Relaxed structures from a DFT study of CH3CH2CH2 adsorbed on Mo(110)

They can include metastable forms and reference structures, such as a clean host or a free molecule. Learned potentials proposed many of the starting structures, and made any amorphous part.

A slab (C3H7Mo64), relaxed in rev-vdW-DF2 with the first 32 atoms held:
74
Lattice="10.9074 0 0 -3.6358 10.2836 0 0 0 25" pbc="T T F"
Mo 0 0 6
Mo 2.727 0 6
Mo 5.454 0 6
Mo 8.181 0 6
Mo -0.909 2.571 6
Mo 1.818 2.571 6
Mo 4.545 2.571 6
Mo 7.272 2.571 6
Mo -1.818 5.142 6
Mo 0.909 5.142 6
Mo 3.636 5.142 6
Mo 6.363 5.142 6
Mo -2.727 7.713 6
Mo 0 7.713 6
Mo 2.727 7.713 6
Mo 5.454 7.713 6
Mo 0.909 1.285 8.226
Mo 3.636 1.285 8.226
Mo 6.363 1.285 8.226
Mo 9.089 1.285 8.226
Mo 0 3.856 8.226
Mo 2.727 3.856 8.226
Mo 5.454 3.856 8.226
Mo 8.181 3.856 8.226
Mo -0.909 6.427 8.226
Mo 1.818 6.427 8.226
Mo 4.545 6.427 8.226
Mo 7.272 6.427 8.226
Mo -1.818 8.998 8.226
Mo 0.909 8.998 8.226
Mo 3.636 8.998 8.226
Mo 6.363 8.998 8.226
Mo 2.724 0 10.462
Mo 8.18 0 10.467
Mo 10.904 0.001 10.458
Mo 1.812 2.569 10.463
Mo 4.544 2.571 10.457
Mo 7.274 2.574 10.468
Mo 9.998 2.555 10.451
Mo -1.807 5.137 10.472
Mo 0.902 5.147 10.464
Mo 3.636 5.148 10.462
Mo 6.362 5.144 10.463
Mo -2.722 7.709 10.461
Mo 0.008 7.703 10.471
Mo 2.741 7.718 10.451
Mo 5.452 7.715 10.458
Mo 1.815 10.28 10.468
Mo 0.908 1.309 12.607
Mo 3.641 1.28 12.61
Mo 6.365 1.284 12.6
Mo 9.101 1.288 12.606
Mo 2.796 3.808 12.584
Mo 8.164 3.844 12.588
Mo 0.024 3.862 12.631
Mo 5.46 3.853 12.611
Mo 1.824 6.401 12.629
Mo 4.522 6.42 12.607
Mo 7.243 6.422 12.575
Mo -1.825 9.027 12.573
Mo 0.915 9.017 12.587
Mo 3.637 8.987 12.606
Mo 6.361 8.999 12.597
Mo -0.906 6.428 12.692
C 0.303 5.566 14.389
H -1.518 6.89 14.556
H 0.308 4.468 14.681
H 1.344 5.915 14.68
C -0.731 6.321 15.214
H 0.51 8.065 15.579
H -1.381 5.613 15.75
C -0.156 7.388 16.139
H -0.952 7.994 16.593
H 0.429 6.916 16.943

A slab (C3H7Mo64), relaxed in rev-vdW-DF2 with the first 32 atoms held:
74
Lattice="10.9074 0 0 -3.6358 10.2836 0 0 0 25" pbc="T T F"
Mo 0 0 6
Mo 2.727 0 6
Mo 5.454 0 6
Mo 8.181 0 6
Mo -0.909 2.571 6
Mo 1.818 2.571 6
Mo 4.545 2.571 6
Mo 7.272 2.571 6
Mo -1.818 5.142 6
Mo 0.909 5.142 6
Mo 3.636 5.142 6
Mo 6.363 5.142 6
Mo -2.727 7.713 6
Mo 0 7.713 6
Mo 2.727 7.713 6
Mo 5.454 7.713 6
Mo 0.909 1.285 8.226
Mo 3.636 1.285 8.226
Mo 6.363 1.285 8.226
Mo 9.089 1.285 8.226
Mo 0 3.856 8.226
Mo 2.727 3.856 8.226
Mo 5.454 3.856 8.226
Mo 8.181 3.856 8.226
Mo -0.909 6.427 8.226
Mo 1.818 6.427 8.226
Mo 4.545 6.427 8.226
Mo 7.272 6.427 8.226
Mo -1.818 8.998 8.226
Mo 0.909 8.998 8.226
Mo 3.636 8.998 8.226
Mo 6.363 8.998 8.226
Mo -0.001 0.001 10.461
Mo 2.726 -0.001 10.459
Mo 5.452 0 10.463
Mo 1.816 2.567 10.464
Mo 4.549 2.572 10.451
Mo 7.274 2.574 10.466
Mo 9.999 2.559 10.456
Mo -1.811 5.138 10.473
Mo 0.909 5.145 10.463
Mo 6.366 5.145 10.455
Mo 3.63 5.151 10.471
Mo 0.011 7.705 10.475
Mo 2.734 7.718 10.459
Mo 5.455 7.714 10.463
Mo 8.178 7.716 10.453
Mo 4.542 10.282 10.472
Mo 0.91 1.299 12.61
Mo 3.639 1.284 12.608
Mo 6.364 1.286 12.599
Mo 9.096 1.292 12.605
Mo 2.793 3.803 12.578
Mo 0.052 3.851 12.633
Mo 5.457 3.854 12.613
Mo 8.165 3.867 12.586
Mo 4.559 6.42 12.58
Mo 7.281 6.429 12.611
Mo -0.965 6.484 12.616
Mo -1.824 9.016 12.606
Mo 0.907 9.019 12.596
Mo 3.624 8.993 12.602
Mo 6.362 8.998 12.593
Mo 1.786 6.408 12.716
C 0.297 5.578 14.341
H 0.076 4.488 14.618
H 2.455 6.335 14.564
H -0.626 6.124 14.714
C 1.498 6.028 15.174
H 2.296 4.04 15.543
H 1.254 6.955 15.714
C 2.045 4.953 16.111
H 2.956 5.296 16.62
H 1.293 4.69 16.869

A slab (C3H7Mo64), relaxed in rev-vdW-DF2 with the first 32 atoms held:
74
Lattice="10.9074 0 0 -3.6358 10.2836 0 0 0 25" pbc="T T F"
Mo 0 0 6
Mo 2.727 0 6
Mo 5.454 0 6
Mo 8.181 0 6
Mo -0.909 2.571 6
Mo 1.818 2.571 6
Mo 4.545 2.571 6
Mo 7.272 2.571 6
Mo -1.818 5.142 6
Mo 0.909 5.142 6
Mo 3.636 5.142 6
Mo 6.363 5.142 6
Mo -2.727 7.713 6
Mo 0 7.713 6
Mo 2.727 7.713 6
Mo 5.454 7.713 6
Mo 0.909 1.285 8.226
Mo 3.636 1.285 8.226
Mo 6.363 1.285 8.226
Mo 9.089 1.285 8.226
Mo 0 3.856 8.226
Mo 2.727 3.856 8.226
Mo 5.454 3.856 8.226
Mo 8.181 3.856 8.226
Mo -0.909 6.427 8.226
Mo 1.818 6.427 8.226
Mo 4.545 6.427 8.226
Mo 7.272 6.427 8.226
Mo -1.818 8.998 8.226
Mo 0.909 8.998 8.226
Mo 3.636 8.998 8.226
Mo 6.363 8.998 8.226
Mo 2.73 0.001 10.463
Mo 5.442 0.008 10.475
Mo 8.18 0 10.459
Mo -0.91 2.575 10.451
Mo 1.828 2.569 10.471
Mo 4.548 2.58 10.458
Mo 7.272 2.569 10.463
Mo -1.816 5.145 10.466
Mo 0.911 5.146 10.454
Mo 3.637 5.144 10.463
Mo 6.362 5.139 10.472
Mo -0.006 7.718 10.473
Mo 2.73 7.712 10.453
Mo 5.455 7.712 10.462
Mo 8.169 7.71 10.456
Mo 7.268 10.28 10.464
Mo 0.836 1.33 12.578
Mo 6.383 1.291 12.597
Mo 9.087 1.288 12.608
Mo 5.453 3.844 12.602
Mo -0.004 3.859 12.613
Mo 2.716 3.868 12.58
Mo 8.18 3.858 12.599
Mo -0.894 6.416 12.586
Mo 1.816 6.437 12.611
Mo 4.545 6.426 12.593
Mo 7.276 6.436 12.605
Mo -1.84 9.046 12.632
Mo 0.98 8.966 12.616
Mo 3.654 8.998 12.606
Mo 6.374 9.004 12.61
Mo 3.628 1.25 12.715
C -0.298 9.856 14.341
H 3.317 1.86 14.558
H -1.249 9.281 14.617
H 0.526 9.172 14.716
C 3.353 0.856 15.172
H 1.212 0.944 15.529
H 4.306 0.945 15.714
C 2.153 1.01 16.103
H 2.169 1.982 16.614
H 2.152 0.21 16.859

A slab (C3H7Mo64), relaxed in rev-vdW-DF2 with the first 32 atoms held:
74
Lattice="10.9074 0 0 -3.6358 10.2836 0 0 0 25" pbc="T T F"
Mo 0 0 6
Mo 2.727 0 6
Mo 5.454 0 6
Mo 8.181 0 6
Mo -0.909 2.571 6
Mo 1.818 2.571 6
Mo 4.545 2.571 6
Mo 7.272 2.571 6
Mo -1.818 5.142 6
Mo 0.909 5.142 6
Mo 3.636 5.142 6
Mo 6.363 5.142 6
Mo -2.727 7.713 6
Mo 0 7.713 6
Mo 2.727 7.713 6
Mo 5.454 7.713 6
Mo 0.909 1.285 8.226
Mo 3.636 1.285 8.226
Mo 6.363 1.285 8.226
Mo 9.089 1.285 8.226
Mo 0 3.856 8.226
Mo 2.727 3.856 8.226
Mo 5.454 3.856 8.226
Mo 8.181 3.856 8.226
Mo -0.909 6.427 8.226
Mo 1.818 6.427 8.226
Mo 4.545 6.427 8.226
Mo 7.272 6.427 8.226
Mo -1.818 8.998 8.226
Mo 0.909 8.998 8.226
Mo 3.636 8.998 8.226
Mo 6.363 8.998 8.226
Mo -0.001 0.001 10.457
Mo 2.729 0.003 10.468
Mo -0.909 2.577 10.462
Mo 1.818 2.573 10.463
Mo 4.556 2.566 10.472
Mo 7.264 2.576 10.464
Mo -1.804 5.147 10.451
Mo 0.907 5.144 10.458
Mo 3.641 5.138 10.461
Mo 6.371 5.132 10.471
Mo -0.001 7.713 10.467
Mo 2.724 7.714 10.458
Mo 5.451 7.713 10.462
Mo 8.178 7.709 10.468
Mo 1.817 10.268 10.451
Mo 4.538 10.282 10.463
Mo 9.159 1.237 12.584
Mo 0.915 1.282 12.611
Mo 3.62 1.274 12.588
Mo 6.387 1.291 12.631
Mo -0.023 3.849 12.607
Mo 8.187 3.83 12.629
Mo 2.699 3.851 12.575
Mo -0.907 6.416 12.606
Mo 1.817 6.428 12.597
Mo 7.278 6.447 12.587
Mo 4.537 6.456 12.573
Mo -1.815 8.997 12.6
Mo 0.921 9 12.606
Mo 3.636 9.022 12.607
Mo 6.367 8.993 12.61
Mo 5.456 3.857 12.693
C 6.668 2.994 14.389
H 4.846 4.316 14.558
H 6.671 1.896 14.68
H 7.71 3.343 14.68
C 5.634 3.749 15.215
H 6.864 5.502 15.577
H 4.986 3.04 15.752
C 6.208 4.817 16.14
H 5.41 5.414 16.602
H 6.803 4.348 16.937

A slab (C3H7Mo64), relaxed in rev-vdW-DF2 with the first 32 atoms held:
74
Lattice="10.9074 0 0 -3.6358 10.2836 0 0 0 25" pbc="T T F"
Mo 0 0 6
Mo 2.727 0 6
Mo 5.454 0 6
Mo 8.181 0 6
Mo -0.909 2.571 6
Mo 1.818 2.571 6
Mo 4.545 2.571 6
Mo 7.272 2.571 6
Mo -1.818 5.142 6
Mo 0.909 5.142 6
Mo 3.636 5.142 6
Mo 6.363 5.142 6
Mo -2.727 7.713 6
Mo 0 7.713 6
Mo 2.727 7.713 6
Mo 5.454 7.713 6
Mo 0.909 1.285 8.226
Mo 3.636 1.285 8.226
Mo 6.363 1.285 8.226
Mo 9.089 1.285 8.226
Mo 0 3.856 8.226
Mo 2.727 3.856 8.226
Mo 5.454 3.856 8.226
Mo 8.181 3.856 8.226
Mo -0.909 6.427 8.226
Mo 1.818 6.427 8.226
Mo 4.545 6.427 8.226
Mo 7.272 6.427 8.226
Mo -1.818 8.998 8.226
Mo 0.909 8.998 8.226
Mo 3.636 8.998 8.226
Mo 6.363 8.998 8.226
Mo 2.726 0 10.459
Mo 5.452 -0.001 10.464
Mo 10.906 0.001 10.461
Mo 1.816 2.567 10.464
Mo 4.549 2.572 10.452
Mo 7.274 2.574 10.467
Mo 10 2.559 10.456
Mo -1.811 5.138 10.474
Mo 0.909 5.144 10.464
Mo 6.366 5.145 10.454
Mo 3.631 5.15 10.47
Mo 0.012 7.705 10.475
Mo 2.735 7.718 10.458
Mo 5.455 7.714 10.463
Mo 8.178 7.716 10.453
Mo 4.543 10.282 10.472
Mo 0.91 1.301 12.611
Mo 3.64 1.284 12.608
Mo 6.364 1.285 12.599
Mo 9.097 1.293 12.605
Mo 2.795 3.803 12.577
Mo 0.056 3.854 12.635
Mo 5.456 3.854 12.613
Mo 8.167 3.867 12.586
Mo 4.56 6.42 12.58
Mo 7.281 6.429 12.61
Mo -0.965 6.484 12.615
Mo -1.826 9.017 12.604
Mo 0.907 9.017 12.598
Mo 3.626 8.993 12.601
Mo 6.362 8.998 12.594
Mo 1.787 6.408 12.712
C 0.299 5.582 14.342
H 0.086 4.492 14.619
H 2.449 6.357 14.575
H -0.63 6.121 14.712
C 1.49 6.057 15.181
H 0.721 8.058 15.544
H 1.906 5.203 15.74
C 1.19 7.234 16.104
H 2.112 7.617 16.565
H 0.501 6.923 16.904
